Relaxed structures from a DFT study of Ga on Hf's site in HfZrO4 (P21)

They can include metastable forms and reference structures, such as a clean host or a free molecule. Learned potentials proposed many of the starting structures, and made any amorphous part.

A periodic cell (GaHf15O64Zr16, charge -1), relaxed in r2SCAN:
96
Lattice="-0.0046 0 10.5321 10.0993 0 5.2652 -0.0023 10.1551 5.266" pbc="T T T"
O 2.18 0.695 1.916
Zr 1.179 2.518 2.413
Zr 3.867 0.001 2.782
O 2.881 3.229 3.322
O 0.161 1.283 3.807
O 5.215 1.271 3.849
O 0.189 6.394 3.881
O 0.188 3.833 4.059
O 2.841 0.746 4.556
O 7.85 0.751 4.55
O 2.855 5.798 4.575
Hf 3.862 2.538 5.09
Hf 1.173 0.006 5.415
Hf 6.211 0.009 5.439
Hf 1.168 5.082 5.439
O 2.192 3.287 5.942
O 7.241 3.268 5.961
O 2.229 8.296 5.992
O 9.96 1.233 6.379
O 4.84 1.273 6.459
O 4.865 6.34 6.47
O 4.864 3.808 6.68
O 2.139 0.712 7.174
O 7.211 0.725 7.182
O 2.149 5.762 7.205
O 7.21 5.785 7.19
Zr 6.223 2.541 7.73
Zr 1.162 2.552 7.725
Zr 1.192 7.616 7.748
Zr 6.253 7.619 7.748
Zr 8.934 0.007 8.015
Zr 3.811 -0.001 8.088
Zr 3.865 5.074 8.076
Zr 8.921 5.105 8.079
O 2.881 3.243 8.603
O 7.922 3.273 8.602
O 2.898 8.326 8.628
O 7.976 8.309 8.623
O 0.004 1.407 8.952
O 5.184 1.259 9.12
O 5.233 6.342 9.13
O 0.171 6.37 9.146
O 5.221 3.797 9.349
O 0.192 3.853 9.342
O 0.19 8.902 9.338
O 5.263 8.877 9.344
O 2.759 0.726 9.833
O 7.874 0.762 9.799
O 2.837 5.834 9.837
O 7.905 5.831 9.841
Hf 8.919 2.549 10.34
Hf 3.827 2.505 10.36
Hf 3.879 7.621 10.375
Hf 8.965 7.672 10.387
Hf 6.225 0.01 10.693
Hf 1.158 5.102 10.713
Hf 6.228 5.073 10.699
O 2.204 3.326 11.231
O 7.248 3.281 11.226
O 2.204 8.367 11.244
O 7.262 8.378 11.247
O 9.909 1.272 11.643
O 4.853 1.268 11.715
O 4.851 6.345 11.727
O 9.9 6.348 11.739
O 4.868 3.805 11.948
O 9.899 3.815 11.933
O 4.86 8.887 11.95
O 9.934 8.858 11.964
O 7.206 0.73 12.438
O 2.144 5.809 12.47
O 7.202 5.793 12.452
Zr 6.229 2.552 13.004
Zr 6.228 7.626 13.004
Zr 1.178 7.661 13.028
Zr 8.913 0.023 13.318
Zr 3.85 5.074 13.325
Zr 8.909 5.096 13.339
O 7.896 3.308 13.888
O 2.906 8.299 13.884
O 7.936 8.332 13.881
O 5.228 6.337 14.387
O 5.218 3.809 14.61
O 5.247 8.882 14.611
O 0.233 8.999 14.657
O 7.886 5.849 15.106
Hf 8.946 2.513 15.612
Hf 3.886 7.599 15.637
Hf 8.923 7.636 15.634
Hf 6.229 5.059 15.965
Ga 1.281 10.018 16.07
O 7.261 8.379 16.518
O 9.89 6.365 17.016
O 9.898 3.806 17.198
O 4.879 8.88 17.214
O 9.922 8.898 17.209

A periodic cell (GaHf15O64Zr16, charge +1), relaxed in r2SCAN:
96
Lattice="-0.0046 0 10.5321 10.0993 0 5.2652 -0.0023 10.1551 5.266" pbc="T T T"
O 2.384 0.881 1.734
Zr 1.14 2.613 2.444
O 2.859 3.288 3.356
O 0.188 1.28 3.807
O 5.274 1.259 3.854
O 0.176 6.362 3.851
O 0.186 3.825 4.047
O 2.816 0.77 4.437
O 2.825 5.854 4.546
O 7.921 0.725 4.563
Hf 3.868 2.546 5.07
Hf 1.187 0.009 5.42
Hf 1.171 5.082 5.43
O 7.245 3.239 5.967
O 2.219 3.295 5.972
O 2.163 8.341 5.988
O 4.857 1.235 6.398
O 9.976 1.219 6.438
O 4.848 6.326 6.443
O 4.866 3.775 6.679
O 2.189 0.73 7.238
O 7.177 0.687 7.199
O 2.157 5.769 7.191
O 7.202 5.775 7.166
Zr 6.222 2.517 7.731
Zr 1.169 2.562 7.738
Zr 1.201 7.611 7.734
Zr 6.255 7.59 7.709
Zr 8.92 0.015 8.054
Zr 3.861 5.051 8.051
Zr 8.908 5.099 8.052
Zr 4 10.125 8.088
O 7.927 3.252 8.59
O 7.95 8.302 8.589
O 2.897 8.361 8.611
O 2.869 3.205 8.69
O 0.115 1.323 9.024
O 4.967 1.241 9.128
O 5.222 6.33 9.101
O 0.17 6.366 9.131
O 0.202 3.837 9.34
O 5.255 3.797 9.344
O 0.203 8.911 9.338
O 5.27 8.873 9.316
O 7.838 0.79 9.786
O 2.833 5.846 9.805
O 7.894 5.813 9.811
Hf 8.92 2.552 10.344
Hf 3.877 7.589 10.338
Hf 8.909 7.594 10.355
Hf 3.892 2.635 10.458
Hf 1.162 5.12 10.701
Hf 6.232 5.084 10.691
Hf 6.272 10.144 10.678
O 2.508 0.842 10.767
O 7.259 3.289 11.23
O 7.25 8.334 11.223
O 2.236 3.436 11.306
O 2.265 8.429 11.263
O 4.909 1.287 11.723
O 9.926 1.268 11.662
O 4.859 6.338 11.711
O 9.906 6.335 11.724
O 4.879 3.815 11.939
O 9.909 3.808 11.922
O 4.909 8.846 11.902
O 9.875 8.848 11.953
O 7.219 0.715 12.436
O 7.215 5.774 12.445
O 2.165 5.885 12.441
Zr 6.268 2.552 12.996
Zr 6.266 7.583 13.014
Zr 1.176 7.654 13.019
Zr 3.919 10.065 13.169
Zr 8.924 0.017 13.296
Zr 3.835 5.095 13.319
Zr 8.928 5.084 13.332
O 7.945 3.263 13.89
O 7.95 8.336 13.874
O 2.854 8.427 13.929
O 5.203 6.338 14.376
O 5.225 3.802 14.591
O 0.159 8.918 14.609
O 5.247 8.878 14.57
O 7.873 5.842 15.082
Hf 8.96 2.509 15.611
Hf 3.845 7.621 15.633
Hf 8.925 7.626 15.621
Hf 6.213 10.147 15.948
Hf 6.222 5.051 15.952
Ga 0.917 9.905 16.009
O 7.258 8.38 16.491
O 9.89 6.365 17.001
O 9.895 3.812 17.185
O 4.871 8.872 17.18
O 9.943 8.895 17.193

A periodic cell (GaHf15O64Zr16, atomic moments summing to 0.8 μB), relaxed in r2SCAN:
96
Lattice="-0.0046 0 10.5321 10.0993 0 5.2652 -0.0023 10.1551 5.266" pbc="T T T"
O 2.208 0.686 1.846
Zr 1.176 2.53 2.412
O 2.882 3.235 3.32
O 0.169 1.272 3.79
O 5.22 1.268 3.838
O 0.189 6.392 3.879
O 0.193 3.826 4.049
O 2.823 0.745 4.542
O 7.863 0.752 4.551
O 2.852 5.803 4.57
Hf 3.86 2.542 5.082
Hf 6.229 0.005 5.429
Hf 1.166 5.081 5.433
O 2.195 3.285 5.952
O 7.243 3.265 5.962
O 2.211 8.314 5.984
O 9.961 1.223 6.373
O 4.843 1.257 6.44
O 4.864 6.334 6.465
O 4.862 3.796 6.674
O 7.201 0.722 7.186
O 2.149 5.761 7.201
O 7.212 5.785 7.186
O 2.171 0.715 7.255
Zr 6.226 2.539 7.725
Zr 1.155 2.576 7.729
Zr 6.258 7.609 7.745
Zr 1.197 7.609 7.753
Zr 8.921 0.006 8.03
Zr 3.867 5.073 8.061
Zr 8.925 5.105 8.072
Zr 3.898 10.143 8.058
O 2.889 3.222 8.627
O 7.923 3.273 8.597
O 2.896 8.332 8.625
O 7.971 8.318 8.621
O 0.014 1.403 8.949
O 5.13 1.261 9.12
O 5.228 6.34 9.122
O 0.175 6.369 9.149
O 5.239 3.812 9.341
O 0.197 3.854 9.337
O 5.254 8.88 9.344
O 0.191 8.903 9.354
O 7.867 0.769 9.801
O 2.839 5.829 9.827
O 7.904 5.835 9.828
O 2.623 0.743 9.895
Hf 8.919 2.548 10.332
Hf 3.874 2.592 10.387
Hf 3.871 7.608 10.367
Hf 8.955 7.657 10.381
Hf 6.227 0.005 10.699
Hf 1.159 5.107 10.713
Hf 6.241 5.088 10.696
Hf 1.167 10.151 10.693
O 2.215 3.34 11.24
O 7.25 3.286 11.224
O 7.266 8.376 11.25
O 2.22 8.379 11.256
O 9.929 1.275 11.64
O 4.83 1.263 11.693
O 4.856 6.346 11.724
O 9.903 6.346 11.739
O 4.872 3.812 11.935
O 9.897 3.817 11.927
O 4.881 8.875 11.949
O 9.92 8.848 11.983
O 7.201 0.737 12.439
O 2.149 5.822 12.465
O 7.206 5.792 12.453
Zr 6.239 2.558 13.001
Zr 6.245 7.608 13.013
Zr 1.185 7.663 13.038
Zr 8.916 0.025 13.32
Zr 3.846 5.083 13.324
Zr 8.915 5.099 13.339
Zr 3.886 10.112 13.299
O 7.901 3.309 13.886
O 2.912 8.318 13.886
O 7.935 8.339 13.889
O 5.221 6.34 14.387
O 5.218 3.809 14.602
O 5.24 8.886 14.616
O 0.216 8.996 14.671
O 7.884 5.852 15.101
Hf 8.95 2.513 15.607
Hf 3.874 7.595 15.642
Hf 8.924 7.63 15.639
Hf 6.23 5.056 15.963
Ga 1.151 9.961 16.114
O 7.266 8.387 16.519
O 9.894 6.366 17.019
O 9.906 3.803 17.197
O 4.883 8.873 17.221
O 9.934 8.901 17.222

A periodic cell (GaHf15O64Zr16, charge -3), relaxed in r2SCAN:
96
Lattice="-0.0046 0 10.5321 10.0993 0 5.2652 -0.0023 10.1551 5.266" pbc="T T T"
O 2.243 0.823 2.041
Zr 1.163 2.519 2.432
Zr 3.858 0.022 2.799
O 2.881 3.267 3.363
O 0.238 1.266 3.903
O 5.237 1.284 3.868
O 0.204 6.315 3.887
O 0.181 3.802 4.069
O 2.899 0.719 4.638
O 7.864 0.731 4.582
O 2.875 5.764 4.585
Hf 3.867 2.541 5.094
Hf 1.176 0.011 5.423
Hf 1.175 5.063 5.443
O 2.181 3.24 5.951
O 7.249 3.269 5.954
O 2.23 8.067 6.039
O 4.84 1.283 6.481
O 4.841 6.332 6.465
O 9.668 1.424 6.679
O 4.864 3.805 6.673
O 7.138 0.636 7.213
O 2.123 0.681 7.224
O 2.096 5.656 7.247
O 7.193 5.769 7.202
Zr 1.164 2.543 7.741
Zr 6.251 2.539 7.723
Zr 1.157 7.625 7.698
Zr 6.203 7.628 7.733
Zr 8.949 0.016 8.03
Zr 3.875 0.038 8.095
Zr 3.852 5.074 8.073
Zr 8.923 5.091 8.075
O 2.904 3.242 8.6
O 7.941 3.256 8.608
O 2.867 8.345 8.637
O 7.844 8.327 8.636
O 5.362 1.298 9.138
O 5.22 6.356 9.133
O 0.163 6.361 9.152
O 0.204 3.842 9.345
O 5.246 3.831 9.336
O 0.191 8.902 9.314
O 5.225 8.888 9.335
O 7.934 0.723 9.837
O 3.068 0.791 9.787
O 2.846 5.827 9.84
O 7.897 5.817 9.837
Hf 3.878 2.535 10.359
Hf 8.938 2.526 10.361
Hf 3.859 7.632 10.363
Hf 8.947 7.645 10.361
Hf 6.227 0.019 10.688
Hf 1.156 5.111 10.718
Hf 6.225 5.086 10.708
Hf 6.207 10.143 10.712
O 2.22 3.322 11.23
O 7.256 3.281 11.223
O 2.177 8.341 11.242
O 7.214 8.325 11.221
O 4.892 1.293 11.734
O 9.918 1.268 11.684
O 4.841 6.345 11.726
O 9.887 6.304 11.726
O 9.896 3.79 11.941
O 4.839 8.875 11.922
O 4.893 3.82 11.961
O 9.798 8.784 11.985
O 7.206 0.722 12.443
O 2.144 5.797 12.472
O 7.2 5.784 12.463
Zr 6.237 2.549 13.008
Zr 6.221 7.636 12.989
Zr 1.143 7.667 13.009
Zr 3.842 5.072 13.333
Zr 8.913 5.086 13.343
O 7.901 3.304 13.89
O 2.885 8.321 13.892
O 7.899 8.299 13.902
O 10.075 1.402 14.228
O 5.232 6.341 14.387
O 0.088 8.811 14.438
O 5.235 3.813 14.611
O 5.254 8.901 14.582
O 7.893 5.818 15.118
Hf 8.946 2.5 15.632
Hf 3.871 7.601 15.614
Hf 8.915 7.648 15.613
Ga 1.296 10.133 15.892
Hf 6.223 5.067 15.97
O 7.23 8.354 16.508
O 9.879 6.393 17.021
O 9.881 8.911 17.125
O 9.935 3.885 17.186
O 4.846 8.896 17.184
Zr 8.917 10.147 18.582

A periodic cell (GaHf15O64Zr16, charge -2, atomic moments summing to 0.8 μB), relaxed in r2SCAN:
96
Lattice="-0.0046 0 10.5321 10.0993 0 5.2652 -0.0023 10.1551 5.266" pbc="T T T"
O 2.169 0.725 1.939
Zr 1.157 2.515 2.421
Zr 3.849 0.018 2.783
O 2.882 3.243 3.337
O 0.21 1.277 3.887
O 5.223 1.278 3.855
O 0.195 6.354 3.877
O 0.184 3.819 4.063
O 2.864 0.733 4.583
O 7.863 0.747 4.569
O 2.863 5.79 4.578
Hf 3.861 2.542 5.087
Hf 1.169 0.016 5.425
Hf 6.209 0.001 5.439
Hf 1.172 5.076 5.438
O 2.187 3.271 5.952
O 7.247 3.272 5.962
O 2.23 8.244 5.992
O 4.833 1.279 6.465
O 4.855 6.342 6.46
O 9.751 1.368 6.594
O 4.865 3.809 6.675
O 2.134 0.698 7.199
O 7.149 0.668 7.208
O 2.132 5.738 7.212
O 7.2 5.78 7.196
Zr 1.155 2.548 7.744
Zr 6.236 2.539 7.728
Zr 1.17 7.638 7.714
Zr 6.231 7.631 7.736
Zr 8.945 0.028 8.019
Zr 3.85 0.017 8.083
Zr 3.858 5.077 8.069
Zr 8.922 5.103 8.074
O 2.893 3.239 8.6
O 7.935 3.263 8.605
O 2.883 8.334 8.621
O 7.921 8.325 8.62
O 0.043 1.382 9.02
O 5.263 1.279 9.128
O 0.173 6.371 9.142
O 5.227 6.351 9.124
O 5.234 3.814 9.34
O 0.196 3.851 9.339
O 0.194 8.908 9.317
O 5.239 8.888 9.331
O 2.923 0.727 9.819
O 7.906 0.745 9.82
O 2.845 5.826 9.834
O 7.899 5.826 9.837
Hf 3.85 2.515 10.357
Hf 8.929 2.541 10.354
Hf 3.867 7.627 10.361
Hf 8.964 7.666 10.361
Hf 6.229 0.015 10.695
Hf 1.158 5.111 10.715
Hf 6.225 5.078 10.7
O 2.204 3.31 11.225
O 7.249 3.279 11.224
O 2.188 8.357 11.233
O 7.244 8.352 11.224
O 4.865 1.278 11.726
O 9.908 1.281 11.695
O 4.848 6.346 11.719
O 9.897 6.342 11.729
O 9.899 3.813 11.936
O 4.851 8.881 11.926
O 9.891 8.859 11.944
O 4.876 3.81 11.95
O 7.208 0.719 12.445
O 2.147 5.801 12.466
O 7.2 5.787 12.456
Zr 6.236 2.547 13.005
Zr 6.231 7.634 12.989
Zr 1.159 7.669 13.011
Zr 8.936 0.02 13.338
Zr 3.846 5.075 13.324
Zr 8.909 5.097 13.34
O 7.905 3.301 13.884
O 2.906 8.305 13.872
O 7.928 8.308 13.877
O 5.232 6.341 14.381
O 0.192 8.899 14.536
O 5.227 3.813 14.609
O 5.258 8.892 14.59
O 7.894 5.83 15.111
Hf 8.948 2.513 15.631
Hf 3.89 7.607 15.615
Hf 8.922 7.648 15.615
Hf 6.227 5.065 15.967
Ga 1.354 10.02 15.977
O 7.241 8.36 16.5
O 9.889 6.39 17.012
O 9.927 3.868 17.191
O 4.863 8.89 17.195
O 9.896 8.914 17.161

A periodic cell (GaHf15O64Zr16, charge +1), relaxed in r2SCAN:
96
Lattice="-0.0046 0 10.5321 10.0993 0 5.2652 -0.0023 10.1551 5.266" pbc="T T T"
O 0.149 1.196 1.143
Zr 1.137 2.651 2.525
O 2.311 0.825 2.872
O 2.856 3.347 3.412
O 0.093 1.312 3.862
O 5.193 1.26 3.876
O 0.176 6.37 3.87
O 0.177 3.84 4.06
O 2.67 0.795 4.333
O 7.902 0.717 4.581
O 2.823 5.89 4.557
Hf 3.919 2.627 5.108
Hf 1.187 5.086 5.44
Hf 6.227 0.006 5.465
O 7.246 3.247 5.946
O 2.221 3.317 5.974
O 2.295 8.627 6.071
O 4.822 1.266 6.433
O 4.869 6.327 6.448
O 4.865 3.807 6.657
O 2.186 0.749 7.037
O 2.195 5.871 7.148
O 7.261 0.756 7.162
O 7.215 5.747 7.168
Zr 1.171 2.542 7.735
Zr 6.236 2.557 7.729
Zr 6.315 7.538 7.736
Zr 1.188 7.658 7.712
Zr 4.095 9.977 8.012
Zr 3.822 0.007 8.077
Zr 3.865 5.099 8.061
Zr 8.916 5.107 8.08
O 2.857 3.285 8.619
O 7.918 3.276 8.619
O 2.943 8.287 8.625
O 7.98 8.293 8.61
O 0.095 1.306 9.016
O 5.184 1.26 9.102
O 0.189 6.346 9.11
O 5.228 6.337 9.127
O 0.19 3.808 9.349
O 5.228 3.801 9.329
O 0.195 8.891 9.307
O 5.286 8.869 9.344
O 7.869 0.75 9.813
O 2.727 0.786 9.826
O 2.84 5.811 9.838
O 7.882 5.824 9.826
Hf 3.833 2.535 10.353
Hf 8.889 2.546 10.352
Hf 3.857 7.596 10.382
Hf 8.937 7.637 10.391
Hf 1.164 5.076 10.696
Hf 6.213 5.063 10.699
Hf 1.022 10.125 10.746
O 7.225 3.262 11.247
O 2.194 8.392 11.235
O 7.233 8.363 11.237
O 2.206 3.285 11.303
O 4.786 1.207 11.707
O 9.833 1.258 11.716
O 4.853 6.338 11.728
O 9.925 6.335 11.723
O 4.853 3.787 11.947
O 9.922 3.798 11.933
O 9.868 8.829 11.94
O 4.854 8.893 11.954
O 7.211 5.783 12.448
O 7.134 0.679 12.472
O 2.144 5.806 12.452
Zr 6.223 2.539 13.003
Zr 1.172 7.624 13.014
Zr 6.226 7.617 13.001
Zr 8.877 0.009 13.331
Zr 3.856 5.102 13.32
Zr 8.916 5.07 13.323
Zr 8.944 10.143 13.281
O 7.93 3.235 13.891
O 2.86 8.347 13.9
O 7.92 8.352 13.88
O 5.219 6.351 14.389
O 5.242 3.821 14.59
O 0.206 8.931 14.611
O 5.209 8.887 14.608
O 7.895 5.827 15.078
Hf 8.965 2.486 15.626
Hf 3.85 7.628 15.644
Hf 8.921 7.591 15.599
Ga 1.17 10.075 15.794
Hf 6.235 5.069 15.947
Hf 6.238 10.139 15.929
O 7.291 8.349 16.496
O 9.898 6.344 16.993
O 9.86 3.79 17.199
O 4.974 8.798 17.184
O 9.905 8.884 17.194

A periodic cell (GaHf31O128Zr32, charge -1), relaxed in r2SCAN:
192
Lattice="10.1016 -10.1551 -0.0009 -10.1016 -10.1551 0.0009 -10.097 0 -10.5312" pbc="T T T"
Hf -13.962 -15.244 -10.37
Hf -8.93 -15.214 -10.365
Hf -13.982 -10.151 -10.37
Hf -8.925 -10.144 -10.371
Hf -3.874 -10.149 -10.368
Hf -13.974 -5.075 -10.375
Hf -8.925 -5.065 -10.361
Ga -18.907 -10.292 -10.267
O -7.889 -16.991 -9.836
O -12.942 -11.943 -9.829
O -7.896 -11.945 -9.837
O -2.835 -11.938 -9.83
O -12.95 -6.87 -9.84
O -7.903 -6.877 -9.847
O -2.841 -6.88 -9.843
O -7.876 -1.85 -9.816
O -10.233 -19.077 -9.413
O -10.297 -8.875 -9.354
O -10.299 -13.953 -9.333
O -5.244 -13.958 -9.345
O -15.344 -8.882 -9.347
O -5.244 -8.88 -9.342
O -10.297 -3.807 -9.333
O -5.233 -3.811 -9.336
O -10.281 -16.51 -9.133
O -5.231 -16.5 -9.131
O -15.32 -11.423 -9.125
O -10.277 -11.414 -9.136
O -5.23 -11.423 -9.13
O -0.163 -11.45 -9.103
O -10.283 -6.341 -9.138
O -5.23 -6.344 -9.133
O -7.925 -19.627 -8.618
O -12.988 -14.529 -8.61
O -7.941 -14.505 -8.61
O -2.9 -14.527 -8.613
O -12.994 -9.441 -8.622
O -7.941 -9.443 -8.621
O -2.878 -9.436 -8.621
O -7.946 -4.389 -8.604
Zr -8.914 -17.802 -8.117
Zr -13.961 -12.688 -8.064
Zr -8.916 -12.677 -8.067
Zr -3.861 -12.684 -8.071
Zr -13.977 -7.603 -8.074
Zr -8.915 -7.6 -8.077
Zr -3.857 -7.603 -8.082
Zr -8.907 -2.533 -8.058
Zr -1.158 -10.148 -7.778
Zr -11.274 -15.229 -7.737
Zr -6.239 -15.229 -7.745
Zr -16.337 -10.15 -7.745
Zr -11.291 -10.142 -7.748
Zr -6.229 -10.139 -7.741
Zr -11.286 -5.06 -7.744
Zr -6.227 -5.068 -7.736
O -7.211 -17.074 -7.206
O -12.255 -11.986 -7.191
O -7.211 -11.975 -7.19
O -2.153 -11.985 -7.197
O -12.262 -6.901 -7.206
O -7.2 -6.909 -7.206
O -2.159 -6.901 -7.193
O -7.197 -1.832 -7.18
O -9.919 -13.954 -6.67
O -4.876 -13.956 -6.68
O -14.976 -8.88 -6.679
O -9.926 -8.879 -6.71
O -4.867 -8.876 -6.683
O 0.171 -8.88 -6.7
O -9.923 -3.804 -6.67
O -4.865 -3.803 -6.67
O -9.906 -16.496 -6.468
O -4.858 -16.492 -6.47
O -14.945 -11.422 -6.46
O -9.908 -11.416 -6.473
O -4.855 -11.415 -6.47
O 0.198 -11.417 -6.463
O -9.905 -6.337 -6.478
O -4.853 -6.338 -6.469
O -7.254 -14.49 -5.968
O -2.205 -14.484 -5.976
O -12.312 -9.406 -5.987
O -7.252 -9.402 -5.983
O -2.202 -9.411 -5.979
O 2.844 -9.407 -5.974
O -7.25 -4.329 -5.969
O -2.197 -4.331 -5.967
Hf -11.279 -7.605 -5.453
Hf -6.23 -17.763 -5.45
Hf -11.27 -12.685 -5.434
Hf -6.225 -12.684 -5.437
Hf -1.177 -12.683 -5.443
Hf -6.222 -7.609 -5.441
Hf -1.178 -7.613 -5.45
Hf -6.215 -2.532 -5.434
Hf -8.935 -15.222 -5.097
Hf -3.88 -15.222 -5.102
Hf -13.979 -10.141 -5.099
Hf -8.927 -10.146 -5.119
Hf -3.88 -10.141 -5.104
Hf 1.171 -10.144 -5.108
Hf -8.93 -5.068 -5.103
Hf -3.873 -5.074 -5.098
O -2.853 -17.021 -4.581
O -7.898 -11.946 -4.567
O -2.85 -11.941 -4.57
O 2.208 -11.938 -4.567
O -7.897 -6.858 -4.593
O -2.853 -6.876 -4.569
O 2.201 -6.864 -4.572
O -2.838 -1.786 -4.56
O -5.249 -13.95 -4.074
O -0.194 -13.945 -4.072
O -10.288 -8.879 -4.146
O -5.252 -8.873 -4.073
O -0.195 -8.871 -4.081
O 4.846 -8.874 -4.081
O -5.238 -3.798 -4.067
O -0.197 -3.788 -4.06
O -5.231 -16.492 -3.867
O -0.19 -16.487 -3.875
O -10.275 -11.409 -3.862
O -5.238 -11.409 -3.862
O -0.181 -11.41 -3.865
O 4.881 -11.417 -3.861
O -5.23 -6.334 -3.864
O -0.188 -6.329 -3.863
O -2.894 -19.581 -3.36
O -2.892 -14.508 -3.356
O -7.958 -9.441 -3.366
O -7.954 -14.514 -3.338
O 2.157 -14.517 -3.349
O -2.899 -9.437 -3.348
O 2.152 -9.44 -3.349
O -2.891 -4.363 -3.347
Zr -3.862 -17.752 -2.8
Zr -3.877 -12.673 -2.804
Zr 1.184 -12.675 -2.805
Zr -8.918 -12.647 -2.781
Zr -8.934 -7.6 -2.813
Zr -3.882 -7.606 -2.796
Zr 1.178 -7.594 -2.81
Zr -3.847 -2.521 -2.791
Zr -6.241 -15.216 -2.476
Zr -1.188 -15.214 -2.467
Zr -11.275 -10.124 -2.48
Zr -1.189 -10.135 -2.478
Zr 3.866 -10.14 -2.482
Zr -6.238 -5.069 -2.466
Zr -1.183 -5.039 -2.457
Zr -6.287 -10.151 -2.447
O -2.189 -17.011 -1.921
O -7.186 -12.013 -1.93
O -2.162 -11.97 -1.927
O 2.894 -11.978 -1.927
O -7.217 -6.904 -1.935
O -2.167 -6.891 -1.93
O 2.888 -6.908 -1.934
O -2.121 -1.835 -1.916
O -10.079 -8.75 -1.576
O -4.866 -13.964 -1.415
O 0.176 -13.934 -1.409
O -4.913 -8.893 -1.412
O 0.171 -8.865 -1.418
O 5.218 -8.877 -1.419
O -4.869 -3.804 -1.411
O 0.188 -3.756 -1.393
O -4.869 -16.495 -1.202
O 0.197 -16.456 -1.198
O -4.856 -11.422 -1.196
O 0.192 -11.401 -1.207
O 5.253 -11.418 -1.204
O -4.871 -6.352 -1.197
O 0.192 -6.318 -1.207
O -9.857 -11.305 -1.146
O -2.206 -14.464 -0.704
O 2.841 -14.475 -0.709
O -7.346 -9.429 -0.703
O -2.218 -9.396 -0.715
O 2.844 -9.41 -0.711
O 7.862 -9.404 -0.719
O 2.856 -4.35 -0.699
O -2.197 -4.32 -0.698
Hf -1.141 -17.801 -0.191
Hf -6.216 -12.703 -0.168
Hf -1.175 -12.678 -0.177
Hf 3.878 -12.688 -0.176
Hf -6.274 -7.647 -0.179
Hf -1.179 -7.6 -0.182
Hf 3.875 -7.611 -0.18
Hf -1.129 -2.476 -0.155
